Relaxed structures: Pd(001) on Bi2O3(010) (bismite structure)

The metal film is strained to fit the substrate, and the learned potential PET-MAD placed it. DFT then relaxed the substrate's upper half and the film's two nearest planes, with the rest of the film rigid.

The interface (32 Bi, 48 O and 40 Pd atoms), relaxed in r2SCAN+rVV10:
120
Lattice="-2.2594 5.4016 0 -12.6412 -5.4016 0 0 0 34.0116" pbc="T T F"
O -8.402 -1.35 5.5
O -3.211 4.052 5.5
Bi -10.019 -0.028 5.571
Bi -2.568 -0.028 5.571
O -8.958 1.498 6.56
O -1.508 1.498 6.56
Bi -11.932 -2.929 6.684
Bi -6.741 2.473 6.684
O -9.505 -4.035 6.834
O -4.314 1.366 6.834
Bi -8.014 -2.336 7.325
O -10.586 -1.137 7.316
O -3.136 -1.137 7.316
Bi -2.823 3.065 7.325
O -13.289 -1.447 7.411
O -5.839 -1.447 7.411
O -11.755 -3.868 8.543
Bi -12.188 0.155 8.508
Bi -4.737 0.155 8.508
O -6.564 1.534 8.543
O -10.25 1.45 9.518
O -2.799 1.45 9.518
Bi -8.533 0.109 9.622
Bi -1.083 0.109 9.622
O -9.65 -1.435 10.712
O -4.46 3.967 10.712
Bi -11.834 -2.463 10.757
Bi -6.643 2.938 10.757
O -14.303 -1.268 10.879
O -6.852 -1.268 10.879
O -8.046 1.24 11.366
O -0.595 1.24 11.366
O -10.474 -3.975 11.466
Bi -8.305 -2.945 11.454
O -5.283 1.427 11.466
Bi -3.114 2.457 11.454
Bi -13.838 -0.121 12.61
Bi -6.388 -0.121 12.61
O -12.1 -1.495 12.72
O -4.65 -1.495 12.72
O -8.373 -1.505 13.645
O -3.203 3.906 13.611
Bi -10.111 -0.111 13.747
Bi -2.677 -0.118 13.718
Bi -12.039 -2.919 14.835
O -1.56 1.436 14.832
O -9.003 1.416 14.892
Bi -6.843 2.491 14.883
O -11.776 1.251 14.963
O -4.342 1.256 14.978
O -10.591 -1.262 15.465
O -3.141 -1.241 15.458
Bi -8.088 -2.454 15.581
O -13.389 -1.409 15.557
O -5.951 -1.401 15.58
Bi -2.91 2.942 15.558
Bi -12.305 0.142 16.705
Bi -4.84 0.163 16.735
O -11.756 -3.89 16.791
O -6.519 1.585 16.859
Bi -1.111 0.092 17.767
O -2.894 1.464 17.776
Bi -8.559 0.092 17.876
O -10.315 1.417 17.885
Bi -11.789 -2.378 18.886
O -14.382 -1.202 18.918
O -4.431 3.946 18.937
O -9.617 -1.464 18.999
Bi -6.55 3.011 18.989
O -6.887 -1.319 19.073
O -0.624 1.34 19.421
O -7.985 1.265 19.543
O -10.506 -3.937 19.619
O -5.208 1.427 19.59
Bi -3.041 2.437 19.697
Bi -8.323 -3.004 19.797
O -12.25 -1.365 20.745
Bi -13.953 0.003 20.69
Bi -6.353 -0.018 20.686
O -4.581 -1.412 20.988
Pd -3.233 -0.891 22.625
Pd -8.325 -2.997 22.724
Pd -11.838 -1.52 22.745
Pd -5.777 -2.087 22.776
Pd -9.423 -0.313 22.813
Pd -0.776 0.256 22.775
Pd -4.367 1.852 22.793
Pd -1.871 2.943 22.752
Pd -10.811 -4.052 22.881
Pd -6.971 0.852 23.009
Pd -13.788 -0.598 24.633
Pd -5.047 -0.075 24.637
Pd -2.557 1.016 24.633
Pd -3.703 3.77 24.63
Pd -12.691 -3.268 24.671
Pd -10.136 -2.181 24.685
Pd -7.595 -1.163 24.662
Pd -11.261 0.482 24.651
Pd -8.789 1.615 24.706
Pd -6.183 2.704 24.695
Pd -10.834 -4.085 26.494
Pd -8.306 -3.005 26.494
Pd -5.778 -1.925 26.494
Pd -11.964 -1.385 26.494
Pd -3.249 -0.844 26.494
Pd -9.436 -0.304 26.494
Pd -0.721 0.236 26.494
Pd -6.907 0.776 26.494
Pd -4.379 1.857 26.494
Pd -1.851 2.937 26.494
Pd -12.663 -3.275 28.44
Pd -10.135 -2.195 28.44
Pd -7.607 -1.114 28.44
Pd -13.793 -0.574 28.44
Pd -5.078 -0.034 28.44
Pd -11.265 0.506 28.44
Pd -2.55 1.046 28.44
Pd -8.736 1.586 28.44
Pd -6.208 2.667 28.44
Pd -3.68 3.747 28.44

The substrate's slab alone (32 Bi and 48 O atoms), relaxed in r2SCAN+rVV10:
80
Lattice="-2.2594 5.4016 0 -12.6412 -5.4016 0 0 0 34.0116" pbc="T T F"
O -8.402 -1.35 5.5
O -3.211 4.052 5.5
Bi -10.019 -0.028 5.571
Bi -2.568 -0.028 5.571
O -8.958 1.498 6.56
O -1.508 1.498 6.56
Bi -11.932 -2.929 6.684
Bi -6.741 2.473 6.684
O -9.505 -4.035 6.834
O -4.314 1.366 6.834
Bi -8.014 -2.336 7.325
O -10.586 -1.137 7.316
O -3.136 -1.137 7.316
Bi -2.823 3.065 7.325
O -13.289 -1.447 7.411
O -5.839 -1.447 7.411
O -11.755 -3.868 8.543
Bi -12.188 0.155 8.508
Bi -4.737 0.155 8.508
O -6.564 1.534 8.543
O -10.25 1.45 9.518
O -2.799 1.45 9.518
Bi -8.533 0.109 9.622
Bi -1.083 0.109 9.622
O -9.65 -1.435 10.712
O -4.46 3.967 10.712
Bi -11.834 -2.463 10.757
Bi -6.643 2.938 10.757
O -14.303 -1.268 10.879
O -6.852 -1.268 10.879
O -8.046 1.24 11.366
O -0.595 1.24 11.366
O -10.474 -3.975 11.466
Bi -8.305 -2.945 11.454
O -5.283 1.427 11.466
Bi -3.114 2.457 11.454
Bi -13.838 -0.121 12.61
Bi -6.388 -0.121 12.61
O -12.1 -1.495 12.72
O -4.65 -1.495 12.72
O -8.363 -1.49 13.572
O -3.172 3.912 13.572
Bi -10.117 -0.119 13.671
Bi -2.666 -0.119 13.671
Bi -12.031 -2.949 14.809
O -9.006 1.428 14.803
O -1.556 1.428 14.803
Bi -6.84 2.453 14.809
O -11.766 1.236 14.906
O -4.316 1.236 14.906
O -10.58 -1.274 15.394
O -3.13 -1.274 15.394
Bi -8.103 -2.46 15.517
Bi -2.912 2.942 15.517
O -13.374 -1.439 15.554
O -5.924 -1.439 15.554
Bi -12.261 0.107 16.649
Bi -4.811 0.107 16.649
O -11.72 -3.956 16.742
O -6.529 1.446 16.742
O -10.292 1.512 17.741
O -2.842 1.512 17.741
Bi -8.466 0.146 17.766
Bi -1.015 0.146 17.766
Bi -11.737 -2.344 18.943
O -9.561 -1.459 18.859
Bi -6.546 3.058 18.943
O -4.37 3.942 18.859
O -14.309 -1.149 18.958
O -6.859 -1.149 18.958
O -8.035 1.356 19.437
O -0.585 1.356 19.437
Bi -8.207 -2.94 19.593
Bi -3.016 2.462 19.593
O -10.422 -3.913 19.707
O -5.231 1.489 19.707
Bi -13.739 -0.037 20.698
Bi -6.289 -0.037 20.698
O -12.12 -1.359 20.766
O -4.67 -1.359 20.766

The strained film alone (40 Pd atoms), relaxed in r2SCAN+rVV10:
40
Lattice="-2.2594 5.4016 0 -12.6412 -5.4016 0 0 0 34.0116" pbc="T T F"
Pd -10.893 -3.933 23.246
Pd -8.364 -2.852 23.246
Pd -5.836 -1.772 23.246
Pd -12.022 -1.232 23.246
Pd -3.308 -0.692 23.246
Pd -9.494 -0.152 23.246
Pd -0.78 0.389 23.246
Pd -6.966 0.929 23.246
Pd -4.438 2.009 23.246
Pd -1.909 3.09 23.246
Pd -12.722 -3.123 25.079
Pd -10.194 -2.043 25.079
Pd -7.665 -0.963 25.079
Pd -13.851 -0.423 25.079
Pd -5.137 0.118 25.079
Pd -11.323 0.658 25.079
Pd -2.609 1.198 25.079
Pd -8.795 1.738 25.079
Pd -6.267 2.818 25.079
Pd -3.739 3.899 25.079
Pd -10.893 -3.934 26.923
Pd -8.364 -2.854 26.923
Pd -5.836 -1.773 26.923
Pd -12.022 -1.233 26.923
Pd -3.308 -0.693 26.923
Pd -9.494 -0.153 26.923
Pd -0.78 0.387 26.923
Pd -6.966 0.928 26.923
Pd -4.438 2.008 26.923
Pd -1.91 3.088 26.923
Pd -12.722 -3.124 28.869
Pd -10.194 -2.043 28.869
Pd -7.665 -0.963 28.869
Pd -13.851 -0.423 28.869
Pd -5.137 0.117 28.869
Pd -11.323 0.657 28.869
Pd -2.609 1.198 28.869
Pd -8.795 1.738 28.869
Pd -6.267 2.818 28.869
Pd -3.739 3.898 28.869
